Relaxed structures: P6/mmm VB2(10-11) on P63/m Si3N4(10-10)

2 cells of VB2(10-11) on 1 of Si3N4(10-10), with [1-210] along [0001]; the film is strained by −2.8% and −4.2% in the plane and +1.5% along its normal. The learned potential PET-MAD placed the film on the substrate, for up to three pairs of terminations. DFT then relaxed up to 6 Å on each side of the interface, with the rest of the substrate held and the rest of the film rigid, and the same atoms of each slab alone.

The strained slab of P6/mmm VB2(10-11) alone (24 B and 12 V atoms), relaxed in r2SCAN+rVV10:
36
Lattice="2.9027 0 0 0 7.5971 0 0 0 24" pbc="T T F"
B 0.728 3.781 6.714
B 2.179 7.579 6.714
B 2.179 3.155 7.121
B 0.728 6.953 7.12
V 0.728 1.54 7.16
V 2.179 5.338 7.16
B 2.179 2.173 8.663
B 0.728 5.971 8.663
V 0.728 3.784 9.036
V 2.179 7.583 9.036
B 0.728 1.609 9.349
B 2.179 5.408 9.349
B 0.728 0.525 10.659
B 2.179 4.324 10.659
V 2.179 2.153 11.019
V 0.728 5.952 11.019
B 0.728 3.78 11.335
B 2.179 7.579 11.335
B 0.728 2.705 12.655
B 2.179 6.504 12.655
V 0.728 0.537 12.99
V 2.179 4.335 12.99
B 2.179 2.169 13.319
B 0.728 5.968 13.319
B 2.178 1.097 14.64
B 0.727 4.895 14.64
V 0.727 2.724 14.933
V 2.178 6.522 14.933
B 0.726 0.543 15.312
B 2.178 4.341 15.312
V 2.177 1.174 16.82
B 2.177 3.346 16.828
V 0.726 4.973 16.82
B 0.726 7.144 16.828
B 0.726 2.73 17.294
B 2.178 6.528 17.294
